Relaxed structures: R-3c Zr3O(11-23) on F-43m ZnTe(100)

2 cells of Zr3O(11-23) on 6 of ZnTe(100), with [01-1-1] along [001]; the film is strained by +0.9% and −4.5% in the plane and +1.6% along its normal. The learned potential PET-MAD placed the film on the substrate, for up to three pairs of terminations. DFT then relaxed up to 6 Å on each side of the interface, with the rest of the substrate held and the rest of the film rigid, and the same atoms of each slab alone.

The interface (20 O, 36 Te, 36 Zn and 60 Zr atoms), relaxed in r2SCAN+rVV10:
152
Lattice="4.303 4.303 0 -12.909 12.909 0 0 0 43.2" pbc="T T F"
Zn -0.003 0.005 7.137
Zn -4.306 4.308 7.137
Zn -8.609 8.611 7.137
Te 0.002 2.439 7.185
Te 0.004 6.177 7.181
Te -4.301 6.742 7.185
Te -4.299 10.48 7.181
Te -8.604 11.045 7.185
Te -8.602 14.783 7.181
Zn -2.15 2.154 8.776
Zn -6.453 6.457 8.776
Zn -2.148 6.455 8.774
Zn -10.756 10.76 8.776
Zn -6.45 10.758 8.774
Zn -10.754 15.061 8.774
Te -2.165 4.304 10.312
Te 2.165 4.303 10.312
Te -6.468 8.607 10.312
Te -2.138 8.606 10.312
Te -10.771 12.911 10.312
Te -6.441 12.909 10.312
Zn 0 0 11.837
Zn -4.303 4.303 11.837
Zn 0 4.303 11.837
Zn -8.606 8.606 11.837
Zn -4.303 8.606 11.837
Zn -8.606 12.909 11.837
Te 0 2.151 13.358
Te -4.303 6.455 13.358
Te 0 6.455 13.358
Te -8.606 10.758 13.358
Te -4.303 10.758 13.358
Te -8.606 15.06 13.358
Zn -2.151 2.151 14.879
Zn 2.151 2.151 14.879
Zn -6.455 6.454 14.879
Zn -2.151 6.454 14.879
Zn -10.758 10.758 14.879
Zn -6.455 10.757 14.879
Te -2.151 4.303 16.401
Te 2.152 4.303 16.401
Te -6.455 8.606 16.401
Te -2.151 8.606 16.401
Te -10.758 12.909 16.401
Te -6.455 12.909 16.401
Zn 0 0 17.922
Zn -4.303 4.303 17.922
Zn 0 4.303 17.922
Zn -8.606 8.606 17.922
Zn -4.303 8.606 17.922
Zn -8.606 12.909 17.922
Te -0.044 2.167 19.448
Te -4.303 6.466 19.429
Te -4.336 10.751 19.372
Te -8.577 15.054 19.369
Te 0.17 6.449 19.514
Te -8.458 10.727 19.57
Zn -2.071 6.32 20.801
Zn -10.733 14.951 20.823
Zn -6.446 15.05 20.839
Zn -2.188 10.662 20.875
Zn -1.958 2.31 21.335
Zn -6.001 10.509 21.422
Te -2.131 8.459 22.329
Te 2.352 4.22 22.443
Te -10.739 12.871 22.387
Zn -8.186 10.589 22.68
Te -2.443 4.666 22.873
Zn -4.883 8.734 22.88
Te -3.446 11.871 23.021
Te -6.761 13.458 22.975
Zn 0.2 2.932 23.067
Zr -5.974 10.968 24.496
Zr -1.912 2.258 24.579
Zr -0.345 8.148 24.809
Zr -8.903 12.494 24.808
Zr -11.942 13.853 24.912
Zr -3.216 9.562 24.952
O -5.391 5.874 25.069
Zr -3.243 6.568 25.067
O -9.781 14.458 25.071
Zr -0.459 5.066 25.175
Zr -9.006 9.423 25.157
Zr 2.561 3.616 25.31
Zr -5.999 7.982 25.335
Zr -7.555 15.194 25.289
O -0.843 1.111 26.217
O -5.076 9.757 26.203
Zr 0.072 2.857 27.263
Zr -2.714 4.319 27.349
Zr -5.5 5.738 27.29
Zr -4.167 11.491 27.295
Zr -9.897 14.297 27.301
O -0.531 4.95 27.448
O -9.104 9.26 27.436
Zr -7.006 12.952 27.351
Zr -6.908 9.903 27.547
Zr 1.654 5.554 27.565
Zr -1.162 7.035 27.658
Zr -9.729 11.329 27.697
Zr -12.703 12.718 27.745
Zr -4.056 8.43 27.764
O -0.171 8.737 28.775
O -8.768 13.047 28.772
Zr -0.609 4.787 29.782
Zr -3.546 6.178 29.815
Zr -4.913 13.393 29.782
Zr -7.849 14.784 29.815
Zr 2.248 3.369 29.874
Zr -6.359 7.672 29.874
O -4.161 8.265 30.013
O -8.464 16.871 30.013
Zr -1.967 8.852 30.149
Zr -10.573 13.155 30.149
Zr -0.478 1.749 30.211
Zr 0.897 7.44 30.243
Zr -4.781 10.355 30.211
Zr -7.709 11.743 30.243
O 0.467 3.46 31.279
O -3.836 12.066 31.279
Zr 1.385 5.175 32.345
Zr -4.271 8.141 32.312
Zr -7.221 9.477 32.345
Zr -8.574 16.747 32.312
Zr -1.391 6.722 32.36
Zr -9.997 11.025 32.36
O 0.805 7.274 32.52
O -7.801 11.576 32.52
Zr 1.581 2.115 32.745
Zr -1.294 3.501 32.684
Zr -4.074 5.072 32.716
Zr -2.723 10.72 32.745
Zr -5.597 12.107 32.684
Zr -8.377 13.678 32.716
O -3.142 6.808 33.738
O -7.445 15.414 33.738
Zr 0.76 7.128 34.82
Zr -2.215 8.515 34.79
Zr -7.846 11.431 34.82
Zr -10.821 12.818 34.79
Zr -0.668 1.48 35.016
Zr -1.953 5.409 35.046
Zr -4.971 10.086 35.016
Zr -6.256 14.015 35.046
Zr -4.9 6.865 35.062
Zr -9.203 15.471 35.062
O 1.563 1.998 35.221
O -2.74 10.604 35.221
Zr 1.035 4.112 35.258
Zr -7.571 8.415 35.258
O 1.821 5.847 36.065
O -6.785 10.15 36.065

The strained slab of R-3c Zr3O(11-23) alone (20 O and 60 Zr atoms), relaxed in r2SCAN+rVV10:
80
Lattice="4.303 4.303 0 -12.909 12.909 0 0 0 25.6" pbc="T T F"
Zr -1.82 2.421 7.146
Zr -6.123 11.027 7.146
O -5.392 5.888 7.17
O -9.695 14.494 7.169
Zr -0.343 8.133 7.314
Zr -3.251 9.58 7.273
Zr -8.948 12.436 7.314
Zr -11.856 13.883 7.273
Zr 2.675 3.67 7.567
Zr -0.236 5.109 7.589
Zr -3.165 6.565 7.579
Zr -5.931 7.973 7.566
Zr -8.842 9.412 7.588
Zr -7.468 15.171 7.579
O -0.733 1.099 8.59
O -5.037 9.705 8.59
Zr 0.197 2.842 9.627
Zr -5.501 5.737 9.635
Zr -4.106 11.448 9.627
Zr -9.804 14.343 9.635
Zr -2.631 4.315 9.704
Zr -6.934 12.921 9.704
O -0.43 4.937 9.848
O -9.036 9.24 9.848
Zr 1.773 5.529 9.958
Zr -6.833 9.832 9.958
Zr -1.044 7.019 10.07
Zr -4 8.397 10.095
Zr -9.65 11.322 10.07
Zr -12.606 12.7 10.095
O -4.394 4.438 11.131
O -8.697 13.044 11.131
Zr -0.527 4.77 12.144
Zr -4.83 13.376 12.144
Zr 2.33 3.352 12.236
Zr -3.464 6.161 12.177
Zr -6.276 7.655 12.236
Zr -7.767 14.767 12.177
O -4.079 8.248 12.375
O -8.382 16.854 12.375
Zr -1.885 8.835 12.511
Zr -10.491 13.138 12.511
Zr -0.396 1.732 12.573
Zr 0.979 7.423 12.605
Zr -4.699 10.338 12.573
Zr -7.627 11.726 12.605
O 0.549 3.443 13.641
O -3.754 12.049 13.641
Zr 1.467 5.158 14.707
Zr -1.309 6.705 14.723
Zr -4.189 8.124 14.674
Zr -7.139 9.461 14.707
Zr -9.915 11.008 14.723
Zr -8.492 16.73 14.674
O 0.887 7.257 14.883
O -7.719 11.56 14.883
Zr -1.212 3.484 15.046
Zr -5.515 12.09 15.046
Zr 1.663 2.098 15.107
Zr -3.992 5.055 15.078
Zr -2.64 10.704 15.107
Zr -8.295 13.661 15.078
O -3.06 6.791 16.1
O -7.363 15.397 16.1
Zr 0.842 7.112 17.182
Zr -2.133 8.498 17.152
Zr -7.764 11.414 17.182
Zr -10.739 12.801 17.152
Zr -0.586 1.463 17.378
Zr -1.871 5.392 17.408
Zr -4.818 6.849 17.425
Zr -4.889 10.069 17.378
Zr -6.174 13.998 17.408
Zr -9.121 15.455 17.425
O 1.645 1.981 17.583
Zr 1.117 4.095 17.62
Zr -7.489 8.398 17.62
O -2.658 10.587 17.583
O 1.903 5.83 18.427
O -6.703 10.133 18.427

The interface (20 O, 36 Te, 36 Zn and 60 Zr atoms), relaxed in r2SCAN+rVV10:
152
Lattice="4.303 4.303 0 -12.909 12.909 0 0 0 44.8" pbc="T T F"
Te 0.005 6.438 7.003
Te -4.298 10.741 7.003
Te -8.601 15.044 7.003
Zn -1.569 6.461 8.93
Zn 1.576 6.464 8.935
Zn -5.872 10.764 8.93
Zn -2.727 10.767 8.935
Zn -10.175 15.067 8.93
Zn -7.03 15.07 8.935
Te -2.152 4.312 10.326
Te 2.153 4.307 10.324
Te -6.455 8.615 10.326
Te -2.15 8.61 10.324
Te -10.758 12.918 10.326
Te -6.453 12.913 10.324
Zn 0 0.021 11.864
Zn -4.303 4.324 11.864
Zn 0.001 4.281 11.861
Zn -8.606 8.627 11.864
Zn -4.302 8.584 11.861
Zn -8.605 12.887 11.861
Te 0 2.151 13.376
Te -4.303 6.455 13.376
Te 0 6.455 13.376
Te -8.606 10.758 13.376
Te -4.303 10.758 13.376
Te -8.606 15.06 13.376
Zn -2.151 2.151 14.897
Zn 2.151 2.151 14.897
Zn -6.455 6.454 14.897
Zn -2.151 6.454 14.897
Zn -10.758 10.758 14.897
Zn -6.455 10.757 14.897
Te -2.151 4.303 16.418
Te 2.152 4.303 16.418
Te -6.455 8.606 16.418
Te -2.151 8.606 16.418
Te -10.758 12.909 16.418
Te -6.455 12.909 16.418
Zn 0 0 17.94
Zn -4.303 4.303 17.94
Zn 0 4.303 17.94
Zn -8.606 8.606 17.94
Zn -4.303 8.606 17.94
Zn -8.606 12.909 17.94
Te 0 2.151 19.461
Te -4.303 6.455 19.461
Te 0 6.455 19.461
Te -8.606 10.758 19.461
Te -4.303 10.758 19.461
Te -8.606 15.06 19.461
Zn -10.722 10.968 20.888
Zn 2.178 6.35 20.956
Zn -2.203 6.463 21.021
Zn -6.481 10.831 21.03
Zn -10.804 14.93 20.966
Zn -2.118 10.717 21.051
Te -6.285 13.167 22.41
Te -2.188 4.187 22.47
Te 1.857 4.201 22.459
Te -2.202 8.578 22.622
Te -6.457 8.672 22.595
Te -10.625 12.909 22.577
Zn -8.739 16.499 23.5
Zn 0.159 7.618 24.171
Zn -0.259 4.647 24.256
Zn -4.436 9.366 24.267
Zn -4.345 12.857 24.273
Zn -7.864 14.315 24.377
Te -4.261 6.14 24.66
Te -7.656 11.391 24.842
Te -0.246 1.597 24.884
Zr -1.296 6.295 26.445
Zr 1.642 4.93 26.541
Zr -9.871 10.468 26.535
Zr -8.343 16.274 26.503
Zr -7.047 9.16 26.638
Zr -4.08 7.958 26.736
O -1.947 8.319 26.747
O -10.501 12.546 26.715
Zr -2.298 10.443 26.777
Zr -5.315 11.64 26.869
Zr -10.98 14.677 26.891
Zr -1.042 3.297 27.02
Zr -3.922 4.507 26.971
Zr -8.269 13.193 27.03
O 2.808 3.513 27.901
O -5.84 7.793 28.001
Zr -0.578 0.923 29.03
Zr -1.964 8.154 29.013
Zr -10.598 12.414 28.999
Zr 0.935 6.691 29.08
Zr -4.908 9.507 29.117
Zr -7.666 11.006 29.133
O -5.481 11.601 29.19
O -1.17 3.016 29.264
Zr -7.597 7.823 29.347
Zr 1.041 3.587 29.36
Zr -1.797 5.111 29.446
Zr -6.037 13.686 29.407
Zr -9.051 15.091 29.448
Zr -4.744 6.463 29.476
O -0.85 6.831 30.493
O -9.459 11.115 30.498
Zr -1.271 2.848 31.529
Zr -5.574 11.454 31.529
Zr -4.208 4.24 31.561
Zr -2.717 10.037 31.62
Zr -8.511 12.846 31.561
Zr -11.323 14.34 31.62
O -4.823 6.327 31.759
O -9.126 14.932 31.759
Zr -2.629 6.913 31.895
Zr -6.932 15.519 31.895
Zr 3.163 4.113 31.957
Zr 0.235 5.502 31.99
Zr -5.443 8.416 31.957
Zr -8.371 9.805 31.99
O -0.195 1.522 33.026
O -4.498 10.128 33.026
Zr 0.723 3.236 34.092
Zr -2.053 4.784 34.107
Zr -4.932 6.202 34.058
Zr -3.58 11.842 34.092
Zr -6.356 13.389 34.107
Zr -9.235 14.808 34.058
O 0.143 5.335 34.267
O -8.462 9.638 34.267
Zr 2.347 5.866 34.43
Zr -6.259 10.169 34.43
Zr -0.433 7.437 34.462
Zr -3.384 8.782 34.491
Zr -9.039 11.74 34.462
Zr -11.99 13.085 34.491
O -3.804 4.869 35.485
O -8.107 13.475 35.485
Zr -2.877 6.576 36.536
Zr -7.18 15.182 36.536
Zr 0.098 5.19 36.566
Zr -8.508 9.493 36.566
Zr -2.615 3.47 36.792
Zr 2.973 3.845 36.763
Zr -5.633 8.148 36.763
Zr -1.259 9.23 36.809
Zr -6.918 12.076 36.792
Zr -9.865 13.533 36.809
Zr 0.373 2.174 37.005
O -3.402 8.665 36.968
Zr -3.93 10.78 37.005
O -12.008 12.968 36.968
O 1.159 3.908 37.811
O -7.447 8.211 37.811

The interface (20 O, 36 Te, 36 Zn and 60 Zr atoms), relaxed in r2SCAN+rVV10:
152
Lattice="4.303 4.303 0 -12.909 12.909 0 0 0 43.2" pbc="T T F"
Zn -0.003 0.005 7.425
Zn -4.306 4.308 7.425
Zn -8.609 8.611 7.425
Te 0.002 2.439 7.473
Te 0.004 6.177 7.469
Te -4.301 6.742 7.473
Te -4.299 10.48 7.469
Te -8.604 11.045 7.473
Te -8.602 14.783 7.469
Zn -2.15 2.154 9.064
Zn -6.453 6.457 9.064
Zn -2.148 6.455 9.062
Zn -10.756 10.76 9.064
Zn -6.45 10.758 9.062
Zn -10.754 15.061 9.062
Te -2.165 4.304 10.6
Te 2.165 4.303 10.6
Te -6.468 8.607 10.6
Te -2.138 8.606 10.6
Te -10.771 12.911 10.6
Te -6.441 12.909 10.6
Zn 0 0 12.125
Zn -4.303 4.303 12.125
Zn 0 4.303 12.125
Zn -8.606 8.606 12.125
Zn -4.303 8.606 12.125
Zn -8.606 12.909 12.125
Te 0 2.151 13.646
Te -4.303 6.455 13.646
Te 0 6.455 13.646
Te -8.606 10.758 13.646
Te -4.303 10.758 13.646
Te -8.606 15.06 13.646
Zn -2.151 2.151 15.167
Zn 2.151 2.151 15.167
Zn -6.455 6.454 15.167
Zn -2.151 6.454 15.167
Zn -10.758 10.758 15.167
Zn -6.455 10.757 15.167
Te -2.151 4.303 16.689
Te 2.152 4.303 16.689
Te -6.455 8.606 16.689
Te -2.151 8.606 16.689
Te -10.758 12.909 16.689
Te -6.455 12.909 16.689
Zn 0 0 18.21
Zn -4.303 4.303 18.21
Zn 0 4.303 18.21
Zn -8.606 8.606 18.21
Zn -4.303 8.606 18.21
Zn -8.606 12.909 18.21
Te 0.043 2.159 19.626
Te -0.267 6.45 19.739
Te -4.385 10.76 19.702
Te -8.507 15.044 19.734
Te -4.27 6.431 19.809
Te -8.796 10.779 19.811
Zn 2.016 6.544 20.794
Zn 2.193 2.217 21.067
Zn -6.519 6.579 21.114
Zn -6.563 10.838 21.16
Zn -6.574 15.15 21.635
Zn -3.146 6.223 22.281
Te 2.589 4.482 22.387
Te -6.593 8.704 22.661
Te -2.039 3.917 22.79
Te -6.685 12.777 22.89
Te -10.68 13.408 23.15
Te -2.088 9.172 23.232
Zn 0.592 3.205 23.428
Zn -8.418 16.049 23.672
Zn -4.248 7.739 23.764
O -0.825 6.086 24.606
O -9.408 10.444 24.589
Zr 0.941 6.834 25.144
Zr -7.644 11.173 25.189
Zr 2.419 4.152 25.453
Zr -4.645 5.47 25.521
Zr -6.201 8.497 25.524
O -5.587 10.627 25.547
Zr -5.062 12.877 25.496
Zr -8.936 14.025 25.515
O -1.318 1.977 25.572
Zr -0.803 4.242 25.614
Zr 0.807 1.504 25.708
Zr -2.178 7.169 25.724
Zr -3.517 10.125 25.701
Zr -10.782 11.441 25.748
O -6.115 6.709 26.771
O -10.418 15.294 26.768
Zr -1.486 1.987 27.825
Zr -5.765 10.622 27.84
Zr -2.846 4.901 27.883
Zr -4.409 7.664 27.903
Zr -7.129 13.496 27.88
Zr -8.722 16.244 27.881
O -2.311 7.103 28.037
O -10.917 11.396 28.038
Zr -1.768 9.281 28.207
Zr -8.817 10.818 28.243
Zr -10.376 13.579 28.213
Zr 1.124 3.555 28.28
Zr -0.224 6.521 28.257
Zr -7.479 7.858 28.284
O -2.799 3.115 29.299
O -7.103 11.722 29.304
Zr -2.481 7.003 30.347
Zr -11.087 11.306 30.347
Zr 0.405 1.254 30.439
Zr -1.089 4.067 30.38
Zr -3.898 9.86 30.439
Zr -5.392 12.673 30.38
O 0.997 3.452 30.578
O -7.608 7.755 30.578
Zr 1.584 5.646 30.714
Zr -7.022 9.949 30.714
Zr -4.13 4.207 30.808
Zr -5.519 7.135 30.776
Zr -8.433 12.813 30.808
Zr -9.822 15.741 30.776
O -3.796 8.071 31.828
O -8.099 16.677 31.828
Zr 0.852 3.358 32.857
Zr -2.078 9.029 32.884
Zr -3.451 11.964 32.857
Zr -10.684 13.332 32.884
Zr -0.594 6.208 32.965
Zr -9.2 10.511 32.965
O -0.007 8.413 33.097
O -8.613 12.716 33.097
Zr -3.716 6.304 33.249
Zr -8.019 14.91 33.249
Zr -2.21 3.494 33.318
Zr 3.492 4.867 33.311
Zr -5.114 9.17 33.311
Zr -6.513 12.1 33.318
O -0.456 4.425 34.323
O -4.759 13.031 34.323
Zr 1.281 5.363 35.353
Zr -5.852 6.872 35.427
Zr -0.153 8.266 35.387
Zr -7.325 9.666 35.353
Zr -8.759 12.569 35.387
Zr -10.155 15.478 35.427
Zr -0.308 2.643 35.639
Zr -4.611 11.249 35.639
O 3.386 4.82 35.741
Zr -3.156 8.392 35.665
O -5.22 9.123 35.741
Zr -11.762 12.695 35.665
Zr -1.812 5.51 35.754
Zr -6.115 14.116 35.754

The strained slab of R-3c Zr3O(11-23) alone (20 O and 60 Zr atoms), relaxed in r2SCAN+rVV10:
80
Lattice="4.303 4.303 0 -12.909 12.909 0 0 0 25.6" pbc="T T F"
O -0.996 6.119 7.184
O -9.602 10.422 7.184
O -1.404 2.051 8.002
Zr 0.766 6.815 7.977
O -5.707 10.657 8.002
Zr -7.84 11.118 7.977
Zr 2.336 4.194 8.13
Zr -6.27 8.497 8.13
Zr -0.946 4.295 8.176
Zr -4.841 5.535 8.25
Zr -5.249 12.9 8.176
Zr -9.144 14.141 8.25
Zr 0.655 1.607 8.434
Zr -2.258 7.204 8.414
Zr -3.648 10.213 8.434
Zr -10.864 11.507 8.414
O 2.342 2.482 9.487
O -6.264 6.785 9.487
Zr -1.561 2.027 10.503
Zr -2.979 4.955 10.539
Zr -4.538 7.713 10.534
Zr -5.864 10.633 10.503
Zr -7.282 13.561 10.539
Zr -8.841 16.319 10.534
O -2.435 7.145 10.709
O -11.041 11.448 10.709
Zr 0.997 3.635 10.912
Zr -0.324 6.59 10.904
Zr -7.609 7.938 10.912
Zr -1.894 9.344 10.896
Zr -8.93 10.893 10.904
Zr -10.5 13.647 10.896
O -2.915 3.183 11.966
O -7.218 11.789 11.966
Zr -1.206 4.135 13.038
Zr -2.597 7.072 13.005
Zr -11.203 11.375 13.005
Zr -5.509 12.741 13.038
Zr 0.288 1.323 13.097
Zr -4.015 9.929 13.097
O 0.881 3.52 13.236
O -7.725 7.823 13.236
Zr 1.468 5.714 13.372
Zr -5.635 7.203 13.434
Zr -7.138 10.017 13.372
Zr -9.938 15.809 13.434
Zr -4.247 4.275 13.466
Zr -8.55 12.881 13.466
O -3.913 8.139 14.486
O -8.216 16.745 14.486
Zr 0.735 3.427 15.515
Zr -2.194 9.098 15.542
Zr -3.568 12.033 15.515
Zr -10.8 13.4 15.542
Zr -0.711 6.277 15.624
Zr -9.317 10.579 15.624
O -0.124 8.481 15.755
O -8.73 12.784 15.755
Zr -3.832 6.372 15.907
Zr -8.135 14.978 15.907
Zr -2.327 3.563 15.976
Zr 3.376 4.935 15.969
Zr -5.23 9.238 15.969
Zr -6.629 12.169 15.976
O -0.572 4.493 16.981
O -4.875 13.099 16.981
Zr 1.165 5.431 18.012
Zr -0.27 8.335 18.045
Zr -7.441 9.734 18.012
Zr -8.876 12.638 18.045
Zr 2.637 2.637 18.085
Zr -5.969 6.94 18.085
Zr -0.424 2.711 18.298
Zr -3.273 8.46 18.323
Zr -4.727 11.317 18.298
Zr -11.879 12.763 18.323
O 3.269 4.888 18.399
Zr -1.928 5.579 18.412
O -5.337 9.191 18.399
Zr -6.231 14.184 18.412
